Relaxed structures from a DFT study of the aqueous equilibrium [La(OH)3(H2O)5] ⇌ [La(OH)4(H2O)2]⁻ + 2 H2O + H⁺

They can include metastable forms and fragments. Learned potentials proposed many of the starting structures.

A dissolved species (4 H, 1 La and 4 O atoms, charge -1, singlet), relaxed in B3LYP-D4 in a continuum of water:
9
pbc="F F F"
La -0.143 0.191 0.067
O 2.144 0.168 0.745
O -1.101 -1.918 0.646
O -0.357 0.457 -2.299
O -1.431 1.897 1.136
H -1.131 2.347 1.939
H -0.653 -2.766 0.518
H -0.207 -0.251 -2.941
H 2.879 -0.125 0.189

A dissolved species (4 H, 1 La and 4 O atoms, charge -1, singlet), relaxed in B3LYP-D4 in a continuum of water:
9
pbc="F F F"
La 0.064 0.046 0.057
O 1.964 1.479 -0.145
O -1.879 1.391 -0.285
O -0.061 -1.087 2.156
O 0.096 -1.634 -1.634
H -2.603 1.133 -0.873
H -0.888 -1.283 2.618
H 0.653 -1.603 -2.424
H 2.654 1.557 0.53

A dissolved species (4 H, 1 La and 4 O atoms, charge -1, singlet), relaxed in B3LYP-D4 in a continuum of water:
9
pbc="F F F"
La -0.102 0.028 0.079
O -2.414 -0.307 -0.4
O 1.078 -2.042 0.187
O -0.013 1.12 2.206
O 0.979 1.444 -1.506
H 1.889 -2.227 -0.306
H -2.793 -1.151 -0.682
H 0.564 1.871 -2.269
H 0.812 1.264 2.691

A dissolved species (6 H, 1 La and 5 O atoms, charge -1, singlet), relaxed in B3LYP-D4 in a continuum of water:
12
pbc="F F F"
La -0.004 -0.095 -0.587
O -1.701 -1.458 0.433
O -0.653 2.213 -0.563
O -0.248 -0.729 -2.88
O 2.218 -0.912 -0.19
O 0.43 0.507 2.086
H -2.282 -1.998 -0.12
H -0.119 2.951 -0.239
H -0.806 -0.482 -3.629
H 2.797 -0.6 0.519
H -0.34 0.862 2.557
H 0.708 -0.258 2.614

A dissolved species (6 H, 1 La and 5 O atoms, charge -1, singlet), relaxed in B3LYP-D4 in a continuum of water:
12
pbc="F F F"
La -0.037 -0.185 -0.491
O -1.81 -1.353 0.639
O -0.391 2.185 -0.602
O -0.473 -0.782 -2.771
O 2.231 -0.945 -0.352
O 0.456 0.29 2.2
H -2.613 -1.596 0.158
H 0.324 2.826 -0.723
H -1.122 -0.458 -3.408
H 2.574 -1.561 0.309
H 1.17 0.926 2.369
H -0.31 0.653 2.673

A dissolved species (6 H, 1 La and 5 O atoms, charge -1, singlet), relaxed in B3LYP-D4 in a continuum of water:
12
pbc="F F F"
La 0.016 -0.104 -0.583
O -1.622 -1.518 0.47
O -0.662 2.195 -0.546
O -0.32 -0.717 -2.87
O 2.252 -0.899 -0.237
O 0.424 0.498 2.097
H -2.191 -2.076 -0.079
H -0.124 2.938 -0.239
H -0.883 -0.423 -3.598
H 2.857 -0.538 0.425
H -0.341 0.927 2.513
H 0.594 -0.283 2.647

A dissolved species with 12 outer waters (30 H, 1 La and 17 O atoms, charge -1, singlet), relaxed in B3LYP-D4 in a continuum of water:
48
pbc="F F F"
La 0.094 0.37 -0.158
O -2.07 -0.625 0.486
O -0.256 2.716 -0.498
O 0.22 -0.772 -2.254
O 2.564 0.177 0.036
O 0.517 -0.169 2.444
H -2.283 -1.525 0.179
H 0.363 3.241 0.044
H 1.02 -1.282 -2.469
H 2.926 0.671 0.786
H -0.395 -0.205 2.829
H 0.893 -1.083 2.534
O -3.874 0.988 -0.575
H -3.499 1.891 -0.447
H -3.198 0.366 -0.156
O -2.711 3.49 -0.242
H -1.726 3.22 -0.31
H -2.831 3.793 0.67
O 3.653 0.529 -2.319
H 3.287 0.463 -1.377
H 4.605 0.67 -2.216
O 1.72 4.017 1.294
H 1.267 4.646 1.874
H 1.926 3.244 1.874
O 3.01 -2.35 0.213
H 2.886 -1.329 0.179
H 3.951 -2.491 0.398
O 1.556 -2.683 2.489
H 2.167 -2.85 3.222
H 2.128 -2.643 1.678
O -2.613 -3.248 -0.766
H -3.557 -3.46 -0.786
H -2.435 -2.789 -1.633
O -2.002 -1.913 -3.042
H -1.126 -1.484 -2.765
H -2.634 -1.163 -3.119
O 2.353 1.807 2.814
H 1.662 1.1 2.769
H 2.465 1.999 3.756
O -2.123 -0.388 3.055
H -2.591 0.434 3.263
H -2.188 -0.494 2.038
O 2.924 -2.162 -2.639
H 3.248 -1.232 -2.649
H 2.938 -2.386 -1.684
O -3.75 0.284 -3.169
H -4.649 0.042 -3.437
H -3.831 0.569 -2.216

A dissolved species with 12 outer waters (30 H, 1 La and 17 O atoms, charge -1, singlet), relaxed in B3LYP-D4 in a continuum of water:
48
pbc="F F F"
La -0.059 -0.4 0.223
O -2.135 -1.35 1.174
O -0.055 1.868 -0.632
O -0.785 -1.454 -1.847
O 1.977 -1.521 0.912
O -0.485 1.014 2.515
H -2.258 -2.241 0.811
H 0.778 2.341 -0.44
H -1.601 -1.036 -2.179
H 2.471 -1.198 1.68
H -1.121 1.672 2.135
H -1.011 0.41 3.097
O 3.309 -1.05 -1.378
H 2.844 -1.241 -0.513
H 2.589 -0.977 -2.05
O 4.287 1.46 -1.236
H 3.954 0.52 -1.274
H 5.168 1.4 -0.837
O -2.053 2.627 0.96
H -2.731 1.957 0.719
H -1.303 2.441 0.316
O 2.148 1.714 2.707
H 1.186 1.489 2.731
H 2.287 2.309 3.459
O -3.161 0.26 -2.549
H -3.392 0.365 -1.599
H -2.472 0.945 -2.721
O 2.51 2.998 0.241
H 2.423 2.562 1.119
H 3.158 2.446 -0.255
O -1.937 -0.955 3.726
H -2.09 -1.203 2.751
H -2.804 -0.697 4.07
O 0.972 -3.95 1.113
H 1.415 -3.044 1.064
H 1.63 -4.573 0.769
O -1.139 2.133 -2.977
H -0.655 2.051 -2.086
H -0.521 1.781 -3.635
O -3.699 0.481 0.191
H -3.162 -0.286 0.592
H -4.61 0.364 0.496
O -1.241 -3.846 -0.656
H -1.104 -2.984 -1.139
H -0.475 -3.902 -0.042
O 1.297 -0.801 -3.278
H 1.206 0.142 -3.479
H 0.451 -1.042 -2.767

A dissolved species with 12 outer waters (30 H, 1 La and 17 O atoms, charge -1, singlet), relaxed in B3LYP-D4 in a continuum of water:
48
pbc="F F F"
La -0.023 0.352 0.085
O -1.43 -1.586 0.37
O -1.334 2.423 -0.256
O 1.026 0.348 -2.111
O 2.169 -0.031 1.023
O -0.39 1.214 2.6
H -1.443 -2.229 -0.365
H -0.859 3.265 -0.203
H 0.77 0.984 -2.804
H 2.85 -0.112 0.337
H -1.33 1.504 2.594
H -0.303 0.453 3.238
O -0.065 2.201 -4.134
H -0.919 2.205 -3.63
H 0.291 3.095 -4.024
O 3.436 -2.821 -2.31
H 4.002 -3.017 -3.071
H 3.583 -1.857 -2.122
O 0.786 -2.12 -3.058
H 0.842 -1.172 -2.719
H 1.67 -2.493 -2.852
O -1.439 -2.765 2.683
H -1.455 -2.328 1.762
H -2.366 -2.812 2.959
O -0.002 -0.945 4.152
H -0.531 -1.628 3.668
H 0.936 -1.114 3.883
O -2.885 2.058 1.803
H -3.401 2.844 2.036
H -2.334 2.304 0.983
O 3.552 -0.165 -1.718
H 4.118 0.413 -2.249
H 2.595 0.108 -1.928
O 1.402 3.292 2.251
H 0.766 2.562 2.431
H 0.995 4.074 2.652
O -2.335 2.045 -2.635
H -1.982 2.238 -1.702
H -3.021 2.71 -2.797
O 2.559 -1.304 3.226
H 3.207 -0.804 3.744
H 2.463 -0.795 2.341
O -3.833 -0.423 0.792
H -3.59 0.448 1.169
H -2.958 -0.868 0.612
O -1.263 -3.437 -1.883
H -0.512 -2.965 -2.332
H -2.012 -3.348 -2.491

A dissolved species with 12 outer waters (30 H, 1 La and 17 O atoms, charge -1, singlet), relaxed in B3LYP-D4 in a continuum of water:
48
pbc="F F F"
La 0.625 0.145 -0.94
O -0.633 -1.763 -0.141
O -0.564 2.241 -0.69
O 0.142 -0.454 -3.268
O 3.058 -0.1 -1.04
O 1.214 0.703 1.645
H -0.919 -2.274 -0.92
H 0.018 3.023 -0.723
H -0.323 0.138 -3.876
H 3.515 0.688 -0.71
H 0.331 1.027 1.952
H 1.436 -0.133 2.137
O -2.682 -2.258 3.318
H -3.381 -2.924 3.233
H -2.799 -1.66 2.536
O -0.264 -3.15 2.073
H -1.062 -2.927 2.597
H -0.408 -2.671 1.198
O -1.313 1.738 1.843
H -1.826 0.909 1.692
H -1.073 2.022 0.912
O 1.948 -1.662 2.725
H 1.151 -2.228 2.562
H 2.561 -1.877 1.98
O 3.05 2.572 0.888
H 2.418 1.899 1.245
H 3.449 2.986 1.666
O 2.843 -0.69 -3.712
H 1.853 -0.625 -3.691
H 3.077 -0.455 -2.777
O -4.375 0.389 -0.72
H -5.162 0.794 -0.326
H -3.865 1.146 -1.115
O 3.528 -2.142 0.524
H 3.396 -1.336 -0.082
H 4.483 -2.202 0.673
O 1.547 4.295 -0.656
H 2.103 3.726 -0.069
H 1.334 5.071 -0.117
O -2.616 -0.619 1.17
H -1.896 -1.063 0.617
H -3.294 -0.305 0.527
O -2.889 2.376 -1.828
H -1.969 2.381 -1.389
H -3.266 3.25 -1.648
O -1.199 -2.712 -2.931
H -0.684 -1.863 -3.108
H -0.621 -3.426 -3.237

A dissolved species with 12 outer waters (34 H, 1 La and 19 O atoms, charge -1, singlet), relaxed in B3LYP-D4 in a continuum of water:
54
pbc="F F F"
La 0.437 0.081 -0.362
O -0.304 0.171 -2.693
O 0.873 -2.15 0.517
O 2.932 0.344 -0.267
O -1.946 0.432 0.216
O 0.513 2.788 -0.495
O 3.36 -1.44 -2.226
O 0.453 0.888 2.203
H 0.246 -0.326 -3.328
H 0.176 -2.601 1.032
H 3.224 -0.15 0.518
H -2.472 0.528 -0.595
H 1.466 2.999 -0.368
H 0.323 2.931 -1.454
H 3.043 -2.279 -1.816
H 3.228 -0.749 -1.511
H 1.146 1.551 2.441
H -0.412 1.308 2.405
O -2.899 -0.101 -2.644
H -1.891 -0.016 -2.729
H -3.275 0.577 -3.223
O -2.208 1.761 2.379
H -2.187 1.326 1.451
H -2.385 2.702 2.236
O -1.269 -3.379 2.107
H -1.973 -2.709 1.899
H -1.027 -3.206 3.029
O -3.15 -1.557 1.395
H -2.645 -0.8 0.942
H -3.588 -1.117 2.155
O 2.269 -3.699 -1.024
H 1.702 -3.143 -0.385
H 2.895 -4.178 -0.461
O -4.058 0.089 3.519
H -3.453 0.788 3.165
H -4.951 0.443 3.395
O 3.184 2.836 0.163
H 3.173 1.818 -0.035
H 3.997 3.198 -0.218
O 1.663 -1.243 -4.34
H 2.308 -1.273 -3.584
H 2.059 -0.634 -4.981
O 2.479 2.668 2.77
H 2.81 2.835 1.85
H 2.147 3.524 3.08
O 2.904 -1.592 2.14
H 2.112 -1.813 1.558
H 2.565 -0.942 2.773
O -0.088 2.729 -3.175
H -0.969 3.059 -3.406
H -0.198 1.726 -3.051
O -4.407 -1.908 -1.116
H -4.055 -1.822 -0.204
H -3.876 -1.273 -1.645

A dissolved species with 12 outer waters (34 H, 1 La and 19 O atoms, charge -1, singlet), relaxed in B3LYP-D4 in a continuum of water:
54
pbc="F F F"
La -0.563 -1.13 -0.264
O -1.236 -0.947 -2.546
O -0.085 -3.455 0.272
O 1.874 -0.559 -0.041
O -2.309 -0.59 1.328
O 0.218 1.466 0.268
O 2.18 -3.132 -1.179
O -0.663 -0.236 3.311
H -0.456 -1.109 -3.104
H 0.139 -3.498 1.217
H 2.385 -0.808 0.751
H -2.822 0.181 1.022
H 1.078 0.967 0.238
H 0.189 2.049 -0.531
H 1.375 -3.434 -0.675
H 2.277 -2.215 -0.829
H -0.058 0.472 3.044
H -1.344 -0.297 2.559
O 1.578 -1.69 -3.568
H 2.04 -0.896 -3.22
H 1.695 -2.335 -2.837
O -0.745 5.202 -0.027
H -0.029 5.739 0.345
H -0.972 4.553 0.681
O 2.612 3.036 -2.652
H 3.229 3.525 -2.087
H 2.779 2.078 -2.45
O 3.169 -1.675 2.334
H 3.466 -1.059 3.02
H 2.307 -2.027 2.667
O -2.346 -4.583 -0.502
H -1.478 -4.185 -0.184
H -2.109 -5.096 -1.287
O 0.687 -2.592 3.093
H 0.176 -1.747 3.212
H 0.64 -3.042 3.949
O 2.952 0.382 -2.19
H 3.886 0.127 -2.226
H 2.601 0.021 -1.299
O -3.711 -2.658 2.182
H -4.076 -2.398 3.04
H -3.208 -1.847 1.86
O 0.011 3.221 -1.822
H 0.947 3.269 -2.135
H -0.162 4.018 -1.268
O -2.18 1.542 -2.36
H -1.401 2.128 -2.259
H -1.8 0.62 -2.479
O -1.395 3.113 1.66
H -0.717 2.46 1.361
H -1.393 3.085 2.628
O -3.446 1.877 0.098
H -2.799 2.362 0.651
H -2.991 1.747 -0.77

A dissolved species with 12 outer waters (34 H, 1 La and 19 O atoms, charge -1, singlet), relaxed in B3LYP-D4 in a continuum of water:
54
pbc="F F F"
La 0.222 -0.241 -0.039
O -0.86 0.708 -2.104
O -0.787 -2.397 -0.781
O 2.264 -0.471 1.353
O -1.446 -0.688 1.71
O 1.941 1.72 -1.122
O 2.084 -1.507 -1.646
O -0.107 2.05 1.32
H -1.448 0.025 -2.47
H -1.531 -2.649 -0.206
H 2.275 0.147 2.103
H -1.858 0.087 2.121
H 2.856 1.621 -0.822
H 1.923 1.391 -2.056
H 1.948 -2.458 -1.434
H 2.956 -1.268 -1.248
H 0.022 2.834 0.733
H -1.015 2.131 1.705
O 1.712 1.699 3.366
H 2.34 2.437 3.358
H 1.072 1.903 2.643
O -0.324 -2.484 3.384
H 0.488 -2.745 2.895
H -0.743 -1.789 2.803
O -3.136 -2.57 1.093
H -3.021 -3.253 1.768
H -2.519 -1.815 1.378
O 2.031 -3.054 1.935
H 1.79 -3.452 1.072
H 2.153 -2.075 1.739
O 1.248 -3.925 -0.643
H 0.358 -3.407 -0.699
H 1.106 -4.785 -1.063
O 4.298 -0.758 -0.193
H 3.559 -0.56 0.486
H 4.654 0.103 -0.457
O 1.364 0.504 -3.503
H 1.695 -0.33 -3.114
H 0.458 0.597 -3.064
O -2.048 -1.892 -3.038
H -1.537 -2.12 -2.195
H -1.448 -2.118 -3.763
O -3.911 2.482 -0.068
H -4.53 3.227 -0.072
H -3.214 2.719 -0.737
O -2.644 2.057 2.295
H -2.871 2.759 2.923
H -3.164 2.254 1.472
O 0.368 3.957 -0.605
H -0.452 3.725 -1.105
H 1.025 3.29 -0.902
O -1.909 2.996 -1.824
H -1.512 2.048 -1.995
H -2.177 3.34 -2.688

A dissolved species with 12 outer waters (34 H, 1 La and 19 O atoms, charge -1, singlet), relaxed in B3LYP-D4 in a continuum of water:
54
pbc="F F F"
La -0.178 -0.345 0.019
O -0.483 -0.694 -2.34
O 0.311 -2.542 0.87
O 1.709 1.138 0.309
O -2.328 0.461 0.808
O 1.222 3.618 -0.5
O 2.553 -2.774 -0.573
O -1.353 2.063 2.728
H 0.315 -1.08 -2.749
H -0.45 -3.151 0.81
H 2.58 0.714 0.225
H -2.692 1.096 0.16
H 1.459 2.681 -0.238
H 0.936 3.563 -1.439
H 1.699 -2.777 -0.051
H 3.106 -2.087 -0.138
H -0.403 1.826 2.817
H -1.726 1.434 2.045
O 0.385 3.485 -3.173
H -0.3 2.771 -3.24
H -0.085 4.302 -3.395
O -2.752 -2.168 -2.352
H -3.098 -2.034 -1.445
H -1.896 -1.658 -2.369
O 3.098 -0.652 3.225
H 2.477 -1.423 3.269
H 2.513 0.141 3.2
O -2.193 -4.065 0.774
H -2.366 -4.382 1.673
H -2.741 -3.248 0.682
O -3.602 -1.758 0.332
H -3.162 -0.868 0.565
H -4.535 -1.681 0.576
O 1.427 1.552 2.859
H 1.837 2.395 3.104
H 1.571 1.455 1.854
O -1.459 1.49 -3.254
H -1.04 0.6 -2.951
H -1.854 1.323 -4.122
O 2.04 -1.948 -3.123
H 2.249 -2.234 -2.194
H 2.683 -1.251 -3.317
O 1.35 -2.758 3.245
H 0.937 -2.708 2.315
H 1.814 -3.608 3.273
O 4.019 -0.736 0.671
H 4.985 -0.81 0.677
H 3.747 -0.716 1.628
O -3.241 2.261 -1.311
H -4.122 1.971 -1.59
H -2.64 1.976 -2.043
O -0.986 4.286 1.049
H -1.128 3.517 1.648
H -0.207 4.037 0.498
